Relaxed point defects in Mg2CdZnS4 (I-42m)

Each is one defect in a periodic cell, named by the atoms that it adds and removes. Nearby atoms may have rearranged, and its site needn't be the most stable one. Unless it was free, the lattice is the bulk crystal's, which may come from another functional.

One S vacancy (Cd6Mg12S23Zn6, charge +2), loosely relaxed in r2SCAN:
47
Lattice="2.8347 -8.504 -5.5909 2.8347 8.504 -5.5909 8.504 -2.8347 5.5909" pbc="T T T"
Mg 5.675 -2.876 -8.398
S 6.999 -4.355 -7.019
S 4.371 -1.297 -7.041
S 9.958 -1.334 -6.952
S 4.353 4.297 -6.964
Zn 5.663 -5.675 -5.643
Cd 8.477 -2.913 -5.585
Zn 5.318 -0.349 -5.237
S 7.004 -6.967 -4.215
S 4.383 -4.294 -4.23
S 10.013 -4.344 -4.178
S 7.021 -1.351 -4.17
S 12.642 -1.369 -4.232
S 4.311 1.349 -4.174
S 10.055 1.308 -4.161
S 6.979 4.374 -4.165
S 4.295 6.965 -4.244
Mg 5.991 -8.813 -3.166
Mg 2.546 -5.337 -3.179
Mg 8.531 -5.688 -2.8
Mg 11.301 -2.817 -2.798
Mg 2.795 0.012 -2.768
Mg 8.499 0.018 -2.773
Mg 5.684 2.82 -2.777
Mg 5.673 -2.835 -2.745
Mg 11.369 2.846 -2.733
Mg 8.508 5.687 -2.724
S 9.844 -7.183 -1.406
S 7.221 -4.153 -1.422
S 4.17 -1.478 -1.402
S 9.825 -1.495 -1.408
S 1.479 1.515 -1.402
S 7.194 1.522 -1.408
S 9.823 4.146 -1.407
Cd 11.33 -5.636 -0.067
Zn 2.854 -2.828 -0.051
Zn 8.506 -8.498 -0.047
Zn 8.531 -2.801 0.016
Cd 5.719 0.022 -0.034
Cd 11.28 -0.005 -0.001
Zn 8.502 2.837 0.019
Cd 6.025 -5.318 0.37
S 9.838 -4.18 1.401
S 7.142 -1.525 1.406
S 9.821 1.504 1.405
Mg 8.493 -0.012 2.771
Cd 8.494 -2.838 5.528

One S vacancy (Cd6Mg12S23Zn6, charge -2), loosely relaxed in r2SCAN:
47
Lattice="2.8347 -8.504 -5.5909 2.8347 8.504 -5.5909 8.504 -2.8347 5.5909" pbc="T T T"
Cd 5.694 -0.011 -11.121
Mg 5.672 -2.813 -8.354
Mg 5.719 2.534 -8.005
S 7.009 -4.344 -6.984
S 4.224 -1.483 -6.951
S 10.019 -1.395 -7.007
S 4.396 4.402 -6.938
Zn 5.513 0.491 -6.188
Zn 5.656 -5.653 -5.55
Cd 2.888 2.85 -5.601
Cd 2.812 -2.983 -5.493
Cd 8.448 -2.78 -5.536
Zn 11.309 -0.049 -5.55
Zn 5.739 5.69 -5.481
S 6.904 -1.183 -4.344
S 7.099 4.213 -4.307
S 7.036 -7.002 -4.219
S 9.997 -4.325 -4.195
S 12.698 -1.337 -4.156
S 10.022 1.327 -4.176
S 4.297 1.351 -4.136
S 4.302 -4.469 -4.035
S 4.413 7.1 -4.044
Mg 5.692 -2.762 -2.878
Mg 8.479 -0.017 -2.876
Mg 8.493 5.594 -2.861
Mg 8.455 -5.619 -2.765
Mg 11.379 -2.859 -2.758
Mg 2.819 0.018 -2.784
Mg 11.351 2.798 -2.793
Mg 5.694 2.852 -2.844
Mg 5.691 -8.266 -2.541
S 9.77 -7.19 -1.401
S 7.206 -4.023 -1.448
S 4.168 -1.48 -1.403
S 9.865 -1.461 -1.422
S 1.479 1.518 -1.381
S 7.193 1.509 -1.416
S 9.868 4.167 -1.384
Cd 5.61 -6.153 -0.62
Zn 8.535 -2.807 -0.025
Cd 5.693 0.002 -0.022
Zn 8.503 2.844 0.006
S 9.832 -4.17 1.414
S 7.189 -1.496 1.415
S 9.847 1.513 1.404
Mg 8.489 0.031 2.814

One S vacancy (Cd6Mg12S23Zn6, charge +1, atomic moments summing to 0.3 μB), relaxed in r2SCAN:
47
Lattice="2.8347 -8.504 -5.5909 2.8347 8.504 -5.5909 8.504 -2.8347 5.5909" pbc="T T T"
Mg 5.702 -2.842 -8.398
S 7.017 -4.344 -7.014
S 4.36 -1.312 -7.015
S 10.028 -1.346 -6.973
S 4.328 4.363 -6.974
Cd 8.399 2.723 -5.783
Zn 5.679 -5.664 -5.617
Cd 8.52 -2.878 -5.608
Zn 5.385 -0.283 -5.289
S 7.016 4.295 -4.254
S 7.021 -6.961 -4.2
S 4.381 -4.303 -4.208
S 10.04 -4.324 -4.184
S 7.032 -1.346 -4.178
S 9.97 1.345 -4.25
S 4.309 1.357 -4.18
S 4.355 7.052 -4.157
S 12.719 -1.309 -4.15
Mg 5.821 -8.539 -2.858
Mg 2.806 -5.511 -2.861
Mg 8.533 -5.647 -2.794
Mg 11.331 -2.795 -2.796
Mg 2.8 0.009 -2.767
Mg 8.516 0.038 -2.792
Mg 5.705 2.84 -2.802
Mg 5.694 -2.841 -2.747
S 9.836 -7.184 -1.413
S 7.182 -4.183 -1.393
S 4.163 -1.491 -1.406
S 9.817 -1.497 -1.41
S 1.492 1.522 -1.394
S 7.181 1.515 -1.396
S 9.84 4.168 -1.407
Zn 8.522 -8.495 0.015
Cd 11.315 -5.679 -0.028
Zn 2.846 -2.812 0.017
Zn 8.498 -2.836 0.009
Cd 5.683 0.002 -0.013
Cd 11.293 0.014 -0.028
Zn 8.518 2.841 0.003
S 9.848 -4.165 1.393
S 7.168 -1.506 1.398
S 9.844 1.519 1.41
Mg 8.48 -5.663 2.76
Mg 5.671 -2.864 2.764
Mg 8.505 0.001 2.778
Cd 8.5 -2.829 5.57

One S vacancy (Cd6Mg12S23Zn6, charge -1, atomic moments summing to 0.5 μB), relaxed in r2SCAN:
47
Lattice="2.8347 -8.504 -5.5909 2.8347 8.504 -5.5909 8.504 -2.8347 5.5909" pbc="T T T"
Cd 5.689 -0.003 -11.149
Mg 5.675 -2.81 -8.367
Mg 8.488 0.169 -8.167
Mg 5.776 2.642 -8.09
S 7.005 -4.341 -6.987
S 4.305 -1.372 -6.968
S 10.022 -1.356 -6.983
S 4.37 4.361 -6.971
Cd 8.247 2.429 -6.089
Zn 5.733 0.285 -5.918
Zn 5.666 -5.666 -5.559
Cd 8.474 -2.806 -5.558
Cd 2.854 -2.905 -5.54
Zn 11.345 -0.009 -5.538
Zn 5.703 5.688 -5.526
S 6.932 -1.217 -4.308
S 7.066 4.236 -4.304
S 7.002 -7.003 -4.164
S 10 -4.333 -4.184
S 4.346 1.353 -4.216
S 9.965 1.357 -4.245
S 4.317 -4.427 -4.087
S 12.727 -1.32 -4.115
S 4.401 7.085 -4.074
Mg 8.484 0.014 -2.856
Mg 8.485 5.614 -2.853
Mg 8.481 -5.64 -2.754
Mg 5.693 -2.795 -2.841
Mg 11.35 -2.843 -2.773
Mg 2.853 0.015 -2.823
Mg 5.684 2.857 -2.836
S 9.826 -7.185 -1.393
S 7.154 -4.121 -1.414
S 4.167 -1.486 -1.41
S 9.824 -1.476 -1.425
S 1.512 1.502 -1.398
S 7.166 1.509 -1.405
S 9.856 4.166 -1.395
Zn 8.492 -2.842 -0.026
Cd 5.663 0.004 0.009
Cd 11.341 0.015 -0.015
Zn 8.5 2.839 0.001
S 9.842 -4.164 1.395
S 7.178 -1.502 1.41
S 9.842 1.518 1.41
Mg 8.499 -5.697 2.757
Mg 8.505 0.005 2.806

One Mg vacancy (Cd6Mg11S24Zn6, charge -2), relaxed in r2SCAN:
47
Lattice="2.8347 -8.504 -5.5909 2.8347 8.504 -5.5909 8.504 -2.8347 5.5909" pbc="T T T"
Mg 5.668 -2.809 -8.395
Mg 8.45 0.053 -8.359
S 7.016 -4.336 -7.023
S 4.316 -1.354 -6.983
S 9.997 -1.323 -7.021
S 6.951 1.332 -7.025
S 4.38 4.335 -7.029
Cd 8.424 2.764 -5.657
Cd 2.93 2.881 -5.666
Zn 5.635 -5.608 -5.562
Cd 8.503 -2.818 -5.607
Zn 5.724 0.016 -5.64
Zn 5.598 5.643 -5.629
Cd 2.891 -2.922 -5.525
Cd 14.114 -2.751 -5.512
Zn 11.362 -0.057 -5.542
S 7.014 -6.997 -4.195
S 4.339 -4.39 -4.161
S 10.004 -4.334 -4.187
S 7.003 -1.347 -4.165
S 12.662 -1.289 -4.151
S 4.342 1.31 -4.186
S 9.997 1.346 -4.191
S 7.002 4.35 -4.194
S 4.335 7.022 -4.193
Mg 8.501 -5.669 -2.784
Mg 5.631 -2.894 -2.832
Mg 11.383 -2.793 -2.818
Mg 2.832 -0.012 -2.8
Mg 8.524 -0.006 -2.803
Mg 5.678 2.831 -2.826
Mg 11.379 2.795 -2.758
Mg 8.498 5.661 -2.795
S 9.827 -7.178 -1.408
S 7.163 -4.176 -1.389
S 4.177 -1.504 -1.408
S 9.841 -1.501 -1.388
S 1.512 1.495 -1.408
S 7.177 1.5 -1.403
S 9.845 4.176 -1.403
Zn 8.51 -2.85 -0.004
Cd 5.656 -0.008 -0.004
Zn 8.519 2.844 0.003
S 9.835 -4.177 1.395
S 7.179 -1.504 1.406
S 9.844 1.492 1.399
Mg 8.513 0.002 2.81

One Mg vacancy (Cd6Mg11S24Zn6, charge -1, atomic moments summing to 0.7 μB), relaxed in r2SCAN:
47
Lattice="2.8347 -8.504 -5.5909 2.8347 8.504 -5.5909 8.504 -2.8347 5.5909" pbc="T T T"
Mg 5.666 -2.824 -8.396
S 7.001 -4.339 -7.01
S 4.317 -1.355 -6.988
S 9.987 -1.31 -7.012
S 6.981 1.316 -6.957
S 4.382 4.335 -6.991
Zn 5.632 -5.631 -5.568
Cd 8.507 -2.833 -5.609
Zn 5.665 -0.005 -5.609
Zn 11.381 -0.044 -5.566
Cd 2.899 2.846 -5.646
Cd 8.46 2.823 -5.62
Zn 5.634 5.659 -5.608
Cd 2.874 -2.916 -5.542
Cd 14.099 -2.754 -5.538
S 7.013 -6.99 -4.198
S 4.334 -4.384 -4.158
S 10.015 -4.335 -4.196
S 6.993 -1.346 -4.188
S 4.331 1.312 -4.175
S 9.999 1.328 -4.207
S 6.998 4.354 -4.176
S 4.319 7.019 -4.206
S 12.681 -1.271 -4.142
Mg 5.627 -8.458 -2.815
Mg 8.508 -5.662 -2.793
Mg 5.627 -2.88 -2.812
Mg 11.383 -2.796 -2.827
Mg 2.821 -0.014 -2.789
Mg 8.514 -0.011 -2.804
Mg 5.67 2.828 -2.806
Mg 8.505 5.672 -2.789
S 9.832 -7.175 -1.42
S 7.169 -4.167 -1.396
S 4.173 -1.5 -1.399
S 9.84 -1.507 -1.402
S 1.504 1.498 -1.403
S 7.179 1.499 -1.408
S 9.859 4.161 -1.416
Zn 8.511 -2.841 -0.002
Cd 5.668 -0.002 -0.003
Zn 8.52 2.841 -0.008
S 9.841 -4.178 1.388
S 7.179 -1.504 1.404
S 9.849 1.492 1.384
Mg 8.549 -5.712 2.791
Mg 8.517 0.001 2.798

One Cd vacancy (Cd5Mg12S24Zn6, charge -2), relaxed in r2SCAN:
47
Lattice="2.8347 -8.504 -5.5909 2.8347 8.504 -5.5909 8.504 -2.8347 5.5909" pbc="T T T"
Mg 5.705 -2.794 -8.465
Mg 8.452 -0.048 -8.46
Mg 5.625 2.787 -8.454
S 7.001 -4.319 -7.003
S 4.336 -1.343 -6.996
S 10.008 -1.293 -7.008
S 7.007 1.334 -7.005
S 4.36 4.323 -7.001
Zn 5.624 -5.712 -5.663
Cd 2.835 -2.846 -5.59
Cd 8.538 -2.827 -5.629
Zn 5.668 0.004 -5.608
Cd 8.497 2.823 -5.575
Zn 11.391 -0.047 -5.529
Zn 5.613 5.708 -5.533
S 6.995 -6.987 -4.186
S 4.354 -4.337 -4.187
S 9.999 -4.343 -4.188
S 12.694 -1.363 -4.227
S 7.015 -1.328 -4.194
S 4.334 1.319 -4.189
S 10.019 1.346 -4.175
S 7.013 4.345 -4.183
S 4.304 7.025 -4.24
Mg 11.393 -2.802 -2.86
Mg 8.508 -5.676 -2.8
Mg 5.67 -2.833 -2.802
Mg 8.513 0.017 -2.789
Mg 5.669 2.843 -2.799
Mg 2.785 0.038 -2.733
Mg 11.303 2.884 -2.715
Mg 8.547 5.63 -2.72
S 9.832 -7.166 -1.406
S 7.171 -4.168 -1.401
S 4.168 -1.518 -1.413
S 9.841 -1.515 -1.411
S 1.48 1.471 -1.364
S 7.145 1.485 -1.392
S 9.858 4.193 -1.354
Zn 8.551 2.876 -0.053
Zn 8.507 -2.831 0.014
Cd 5.641 -0.018 0.016
Cd 11.337 0.022 -0.003
S 9.837 -4.171 1.407
S 7.166 -1.509 1.41
S 9.807 1.487 1.409
Mg 8.547 -0.052 2.861

One Zn vacancy (Cd6Mg12S24Zn5, charge -2), relaxed in r2SCAN:
47
Lattice="2.8347 -8.504 -5.5909 2.8347 8.504 -5.5909 8.504 -2.8347 5.5909" pbc="T T T"
Cd 5.658 0.001 -11.138
Mg 5.617 -2.806 -8.355
Mg 8.475 0.042 -8.364
Mg 5.71 2.814 -8.365
S 7.004 -4.315 -6.993
S 4.338 -1.319 -7.031
S 10.004 -1.335 -7.001
S 6.993 1.325 -7.042
S 4.33 4.331 -6.992
Cd 2.897 -2.76 -5.665
Cd 8.435 2.76 -5.666
Zn 5.67 -5.636 -5.593
Zn 11.325 0.004 -5.591
Zn 5.665 5.658 -5.59
Cd 8.423 -2.758 -5.526
Cd 2.912 2.761 -5.516
S 7.017 -7.005 -4.215
S 4.326 -4.319 -4.199
S 9.99 -4.333 -4.215
S 12.647 -1.32 -4.182
S 10.003 1.336 -4.184
S 7.008 4.334 -4.189
S 4.343 6.989 -4.186
S 6.994 -1.314 -4.147
S 4.349 1.323 -4.137
Mg 8.501 -5.658 -2.803
Mg 11.355 -2.881 -2.767
Mg 5.72 -2.81 -2.829
Mg 2.866 0.044 -2.816
Mg 8.486 -0.049 -2.819
Mg 5.624 2.815 -2.817
Mg 8.493 5.669 -2.798
S 9.828 -7.167 -1.404
S 7.174 -4.181 -1.379
S 4.162 -1.517 -1.403
S 9.859 -1.492 -1.39
S 1.48 1.5 -1.377
S 7.189 1.514 -1.411
S 9.842 4.172 -1.403
Zn 8.533 -2.839 -0.013
Cd 5.679 -0.001 -0.045
Zn 8.499 2.833 0.01
S 9.836 -4.167 1.416
S 7.176 -1.505 1.399
S 9.834 1.49 1.385
Mg 8.51 -5.68 2.792
Mg 8.506 0.01 2.799

One interstitial S atom (Cd6Mg12S25Zn6, charge -2), loosely relaxed in r2SCAN:
49
Lattice="2.8347 -8.504 -5.5909 2.8347 8.504 -5.5909 8.504 -2.8347 5.5909" pbc="T T T"
Mg 5.641 -2.786 -8.477
Mg 5.709 2.813 -8.341
S 6.918 -4.274 -7.082
S 4.418 -1.265 -7.013
S 7.116 1.326 -6.972
S 4.326 4.32 -6.951
S 9.806 -1.547 -6.576
Zn 5.368 -5.482 -5.784
Zn 5.746 0.039 -5.584
Zn 5.665 5.684 -5.564
Cd 3.002 -2.683 -5.47
Cd 8.319 -3.058 -5.328
S 6.638 -6.773 -4.515
S 12.73 -1.347 -4.168
S 4.373 1.375 -4.185
S 4.382 7.059 -4.177
S 9.982 -4.538 -4.091
S 4.324 -4.258 -4.076
S 6.919 -1.325 -4.063
S 10.026 1.357 -4.119
S 7.042 4.417 -4.148
S 8.446 -8.574 -3.052
Mg 8.44 -6.09 -2.871
Mg 11.376 -2.914 -2.899
Mg 5.95 -8.502 -2.799
Mg 8.52 -0.012 -2.776
Mg 5.683 2.908 -2.781
Mg 2.843 0.105 -2.744
Mg 5.698 -2.87 -2.649
S 1.31 1.606 -1.584
S 7.265 -4.371 -1.526
S 9.942 -1.555 -1.521
S 4.128 -1.487 -1.394
S 7.169 1.519 -1.426
S 9.823 4.258 -1.429
S 10.02 -7.019 -1.098
Zn 8.723 -3.101 -0.21
Zn 8.514 2.874 -0.052
Zn 8.518 -8.504 0.004
Cd 0.068 0.044 -0.036
Cd 5.646 0.011 0.011
Cd 11.281 -0.023 0.015
Cd 5.718 -5.615 0.057
S 7.409 -1.829 1.026
S 9.762 1.488 1.384
S 9.942 -4.153 1.49
Mg 8.126 -0.028 2.646
Mg 8.527 -5.619 2.825
Mg 5.697 -2.542 2.775

One interstitial S atom (Cd6Mg12S25Zn6, charge -1, atomic moments summing to 0.7 μB), loosely relaxed in r2SCAN:
49
Lattice="2.8347 -8.504 -5.5909 2.8347 8.504 -5.5909 8.504 -2.8347 5.5909" pbc="T T T"
Mg 5.68 -2.812 -8.436
Mg 5.722 2.806 -8.326
S 6.981 -4.321 -7.037
S 4.394 -1.314 -7
S 7.015 1.309 -6.863
S 4.342 4.329 -6.945
S 9.907 -1.438 -6.681
Zn 5.427 -5.517 -5.778
Cd 2.854 -2.728 -5.598
Zn 5.686 5.679 -5.559
Zn 5.681 -0.011 -5.517
Zn 11.378 -0.024 -5.52
Cd 8.426 -2.989 -5.41
S 4.21 -4.233 -4.181
S 4.372 7.042 -4.182
S 9.988 -4.504 -4.112
S 6.964 -1.371 -4.087
S 12.728 -1.363 -4.135
S 4.352 1.351 -4.146
S 10.067 1.357 -4.14
S 7.052 4.418 -4.15
S 6.295 -6.421 -3.915
S 8.114 -8.348 -3.63
Mg 11.371 -2.913 -2.851
Mg 8.446 -5.963 -2.824
Mg 5.704 -2.973 -2.759
Mg 8.577 -0.033 -2.839
Mg 5.707 2.882 -2.809
Mg 5.768 -8.516 -2.716
Mg 2.863 0.039 -2.747
Mg 11.346 2.875 -2.728
S 4.17 -1.574 -1.458
S 9.924 -1.547 -1.464
S 7.254 1.52 -1.495
S 1.401 1.552 -1.517
S 7.286 -4.261 -1.403
S 9.796 4.271 -1.436
S 9.92 -7.16 -1.235
Cd 6.002 -0.302 -0.329
Zn 8.728 -3.029 -0.097
Cd 5.716 -5.636 0.047
Cd 0.034 0.022 -0.021
Cd 11.329 -0.02 0.014
Zn 8.533 2.879 -0.045
S 7.465 -1.76 1.269
S 9.814 1.513 1.377
S 9.931 -4.196 1.493
Mg 8.304 0.03 2.683
Mg 5.64 -2.525 2.759

One interstitial Mg atom (Cd6Mg13S24Zn6, charge +2), loosely relaxed in r2SCAN:
49
Lattice="2.8347 -8.504 -5.5909 2.8347 8.504 -5.5909 8.504 -2.8347 5.5909" pbc="T T T"
Cd 5.677 -0.006 -11.115
Mg 8.473 -0.01 -8.365
Mg 5.69 -2.834 -8.344
S 7.004 -4.386 -7.016
S 4.302 -1.34 -7.021
S 10.018 -1.319 -7.004
S 6.976 1.334 -7.004
S 4.375 4.371 -7.027
Cd 8.502 -2.847 -5.665
Zn 5.67 -5.656 -5.57
Cd 2.842 -2.822 -5.565
Zn 5.668 -0.026 -5.65
Zn 11.332 -0.002 -5.589
Cd 3.111 2.819 -5.59
Zn 5.67 5.668 -5.569
S 6.973 -1.376 -4.264
S 4.34 -4.334 -4.205
S 9.988 -4.312 -4.187
S 12.654 -1.315 -4.185
S 10.024 1.379 -4.235
S 7.023 4.341 -4.188
S 4.333 6.964 -4.168
S 6.963 -6.965 -4.129
S 4.396 1.267 -4.148
Mg 8.493 -0.001 -3.054
Mg 2.852 -5.666 -2.826
Mg 8.511 -5.664 -2.785
Mg 5.667 -2.841 -2.829
Mg 11.359 -2.83 -2.827
Mg 2.825 -0.007 -2.782
Mg 5.683 2.847 -2.822
Mg 8.481 5.677 -2.782
S 9.812 -7.133 -1.359
S 7.157 -4.16 -1.428
S 4.145 -1.547 -1.432
S 9.807 -1.429 -1.389
S 7.208 1.438 -1.378
S 9.862 4.208 -1.42
S 1.538 1.459 -1.339
Cd 5.646 -5.666 -0.048
Zn 8.499 -2.997 -0.008
Cd 5.399 0.007 0.01
Mg 8.511 0.004 0.001
Zn 8.516 3.018 -0.008
S 9.836 -4.159 1.42
S 7.208 -1.426 1.387
S 9.814 1.436 1.383
Mg 8.501 -5.669 2.792
Mg 8.518 0.001 3.051

One interstitial Mg atom (Cd6Mg13S24Zn6, charge +1, atomic moments summing to 0.5 μB), relaxed in r2SCAN:
49
Lattice="2.8347 -8.504 -5.5909 2.8347 8.504 -5.5909 8.504 -2.8347 5.5909" pbc="T T T"
Cd 5.681 -0.004 -11.112
Mg 5.683 -2.844 -8.354
Mg 8.474 -0.011 -8.373
S 7.01 -4.386 -7.025
S 4.302 -1.337 -7.032
S 10.02 -1.319 -7.013
S 6.976 1.332 -7.011
S 4.379 4.369 -7.04
Cd 8.504 -2.844 -5.653
Zn 5.667 -0.03 -5.655
Zn 5.677 -5.648 -5.57
Cd 2.85 -2.817 -5.553
Zn 11.333 -0.003 -5.592
Cd 3.093 2.827 -5.552
Zn 5.666 5.668 -5.579
S 6.96 -1.383 -4.271
S 4.346 -4.337 -4.201
S 9.979 -4.307 -4.18
S 12.652 -1.314 -4.185
S 10.026 1.376 -4.241
S 7.016 4.346 -4.187
S 4.333 6.96 -4.165
S 6.945 -6.954 -4.122
S 4.421 1.241 -4.141
Mg 8.486 -0.007 -3.071
Mg 2.85 -5.664 -2.83
Mg 8.508 -5.67 -2.79
Mg 5.658 -2.835 -2.822
Mg 11.347 -2.822 -2.829
Mg 2.829 -0.005 -2.789
Mg 5.69 2.834 -2.828
Mg 8.488 5.678 -2.792
S 9.812 -7.129 -1.352
S 7.151 -4.167 -1.431
S 4.139 -1.539 -1.429
S 9.776 -1.441 -1.423
S 7.241 1.452 -1.407
S 9.866 4.213 -1.423
S 1.548 1.462 -1.335
Cd 5.641 -5.666 -0.038
Zn 8.499 -2.997 -0.009
Cd 5.432 0.012 0.029
Mg 8.516 0.005 0.004
Zn 8.516 3.024 0.001
S 9.837 -4.163 1.421
S 7.24 -1.451 1.41
S 9.771 1.463 1.413
Mg 8.502 -5.672 2.791
Mg 8.515 -0.003 3.058

One interstitial Cd atom (Cd7Mg12S24Zn6, charge +2), loosely relaxed in r2SCAN:
49
Lattice="2.8347 -8.504 -5.5909 2.8347 8.504 -5.5909 8.504 -2.8347 5.5909" pbc="T T T"
Mg 5.667 -2.834 -8.404
Mg 8.319 0.005 -8.367
S 6.997 -4.356 -7.027
S 9.961 -1.378 -6.959
S 4.356 -1.32 -7.018
S 6.956 1.362 -6.965
S 4.343 4.34 -6.999
Zn 5.604 -5.6 -5.683
Zn 5.647 0.007 -5.586
Cd 2.863 2.838 -5.605
Cd 8.485 2.829 -5.593
Zn 5.65 5.652 -5.593
Cd 8.376 -2.933 -5.495
Cd 2.959 -2.711 -5.486
Zn 11.341 -0.007 -5.453
S 6.993 -6.967 -4.168
S 4.354 -4.36 -4.194
S 10.04 -4.306 -4.202
S 6.987 -1.311 -4.185
S 12.7 -1.337 -4.185
S 4.318 1.31 -4.188
S 9.999 1.35 -4.195
S 6.975 4.325 -4.213
S 4.334 6.976 -4.202
Cd 8.511 -8.503 -2.942
Mg 2.825 -5.652 -2.788
Mg 8.524 -5.484 -2.762
Mg 5.662 -2.829 -2.819
Mg 11.356 -2.806 -2.789
Mg 2.82 -0.009 -2.822
Mg 8.517 0.004 -2.813
Mg 5.657 2.819 -2.84
Mg 11.347 2.811 -2.786
Mg 8.498 5.477 -2.775
S 9.9 -7.122 -1.366
S 7.127 -4.126 -1.377
S 4.117 -1.547 -1.449
S 9.842 -1.483 -1.413
S 1.531 1.439 -1.358
S 7.206 1.546 -1.439
S 9.863 4.119 -1.375
Cd 5.665 -0.009 -0.327
Zn 8.597 -2.894 -0.101
Zn 8.516 2.826 0.02
Cd 11.322 5.634 0.015
S 9.803 -4.166 1.397
S 7.193 -1.531 1.416
S 9.853 1.503 1.388
Mg 8.693 -0.014 2.818

One interstitial Cd atom (Cd7Mg12S24Zn6, charge +1, atomic moments summing to 0.6 μB), loosely relaxed in r2SCAN:
49
Lattice="2.8347 -8.504 -5.5909 2.8347 8.504 -5.5909 8.504 -2.8347 5.5909" pbc="T T T"
Mg 5.663 -2.824 -8.419
Mg 8.355 0.026 -8.38
S 6.983 -4.334 -7.042
S 4.36 -1.315 -7.023
S 6.963 1.36 -6.956
S 4.343 4.34 -6.986
S 9.947 -1.391 -6.92
Zn 5.565 -5.557 -5.674
Zn 5.649 0.003 -5.584
Cd 2.848 2.827 -5.613
Zn 5.665 5.668 -5.589
Cd 8.389 -2.927 -5.5
Cd 2.945 -2.729 -5.507
Zn 11.345 -0.004 -5.47
S 6.849 -6.832 -4.175
S 4.327 -4.318 -4.173
S 10.037 -4.338 -4.204
S 6.973 -1.32 -4.176
S 12.708 -1.337 -4.188
S 4.318 1.318 -4.193
S 9.998 1.347 -4.185
S 6.979 4.325 -4.203
S 4.334 6.993 -4.206
Cd 8.498 -8.514 -2.998
Mg 2.831 -5.648 -2.785
Mg 8.505 -5.541 -2.791
Mg 5.662 -2.829 -2.792
Mg 11.362 -2.827 -2.816
Mg 2.83 -0.004 -2.808
Mg 8.507 -0.008 -2.81
Mg 5.651 2.823 -2.826
Mg 11.356 2.818 -2.789
Mg 8.517 5.516 -2.792
S 7.159 -4.143 -1.391
S 4.14 -1.52 -1.424
S 9.859 -1.504 -1.443
S 1.517 1.471 -1.386
S 7.177 1.514 -1.436
S 9.855 4.117 -1.379
S 9.9 -7.124 -1.342
Cd 5.658 -0.002 -0.165
Zn 8.633 -2.921 -0.08
Cd 5.667 -5.661 -0.007
Zn 8.499 2.807 -0.004
Cd 11.335 5.649 -0.013
S 9.85 -4.19 1.413
S 7.328 -1.664 1.411
S 9.85 1.504 1.375
Mg 8.645 -0.022 2.781

One interstitial Zn atom (Cd6Mg12S24Zn7, charge +2), relaxed in r2SCAN:
49
Lattice="2.8347 -8.504 -5.5909 2.8347 8.504 -5.5909 8.504 -2.8347 5.5909" pbc="T T T"
Mg 5.67 -2.843 -8.391
Mg 8.354 -0.003 -8.383
Mg 5.66 2.847 -8.377
S 7.021 -4.358 -7.011
S 4.336 -1.337 -7.009
S 10.033 -1.304 -7.036
S 6.966 1.347 -6.984
S 4.34 4.341 -7.003
Zn 5.629 -5.616 -5.674
Zn 5.645 0.005 -5.602
Cd 2.859 2.846 -5.598
Cd 8.481 2.824 -5.604
Zn 5.656 5.652 -5.596
Cd 8.428 -2.893 -5.535
Cd 2.921 -2.744 -5.504
Zn 11.342 -0.002 -5.451
S 4.358 -4.37 -4.204
S 10.036 -4.292 -4.207
S 7.002 -1.314 -4.214
S 12.69 -1.338 -4.178
S 4.321 1.309 -4.199
S 9.994 1.349 -4.196
S 6.979 4.32 -4.214
S 4.333 6.968 -4.198
S 7.094 -7.063 -4.113
Zn 8.516 -8.494 -2.879
Mg 8.531 -5.502 -2.771
Mg 5.67 -2.822 -2.834
Mg 11.344 -2.804 -2.774
Mg 2.825 -0.013 -2.824
Mg 8.507 0.005 -2.816
Mg 5.664 2.81 -2.843
Mg 11.333 2.813 -2.781
Mg 8.49 5.509 -2.786
S 4.128 -1.546 -1.454
S 9.831 -7.186 -1.43
S 7.13 -4.123 -1.381
S 9.824 -1.475 -1.396
S 1.536 1.438 -1.352
S 7.205 1.541 -1.436
S 9.848 4.13 -1.382
Cd 5.666 -0.008 -0.283
Zn 8.57 -2.876 -0.082
Zn 8.512 2.826 0.021
Cd 11.317 5.627 0.022
S 9.789 -4.164 1.394
S 9.85 1.505 1.396
S 7.096 -1.425 1.482
Mg 8.672 -0.01 2.826

One interstitial Zn atom (Cd6Mg12S24Zn7, charge +1, atomic moments summing to 0.6 μB), relaxed in r2SCAN:
49
Lattice="2.8347 -8.504 -5.5909 2.8347 8.504 -5.5909 8.504 -2.8347 5.5909" pbc="T T T"
Mg 5.665 -2.834 -8.401
Mg 8.387 0.013 -8.394
S 7.003 -4.34 -7.025
S 4.344 -1.33 -7.011
S 10.005 -1.333 -6.999
S 6.973 1.344 -6.977
S 4.342 4.34 -6.993
Zn 5.622 -5.596 -5.64
Zn 5.649 -0.002 -5.591
Cd 2.848 2.829 -5.61
Zn 5.663 5.663 -5.59
Cd 8.439 -2.882 -5.538
Cd 2.901 -2.77 -5.523
Zn 11.342 -0.004 -5.48
S 6.961 -6.938 -4.163
S 4.339 -4.34 -4.182
S 10.034 -4.332 -4.205
S 6.98 -1.321 -4.189
S 12.694 -1.34 -4.187
S 4.322 1.316 -4.196
S 9.994 1.342 -4.191
S 6.984 4.322 -4.204
S 4.331 6.987 -4.201
Zn 8.504 -8.506 -2.932
Mg 2.83 -5.656 -2.789
Mg 8.509 -5.55 -2.792
Mg 5.663 -2.828 -2.801
Mg 11.35 -2.828 -2.8
Mg 2.832 -0.008 -2.807
Mg 8.499 -0.006 -2.809
Mg 5.657 2.817 -2.822
Mg 11.347 2.819 -2.791
Mg 8.509 5.547 -2.802
S 9.842 -7.176 -1.41
S 7.161 -4.138 -1.387
S 4.149 -1.517 -1.412
S 9.844 -1.495 -1.428
S 1.524 1.477 -1.381
S 7.174 1.507 -1.421
S 9.845 4.133 -1.39
Cd 5.661 -0.003 -0.126
Cd 5.662 -5.668 -0.017
Zn 8.586 -2.871 -0.045
Zn 8.501 2.814 -0.003
Cd 11.334 5.65 -0.01
S 9.827 -4.175 1.407
S 7.225 -1.55 1.427
S 9.848 1.505 1.38
Mg 8.63 -0.012 2.79
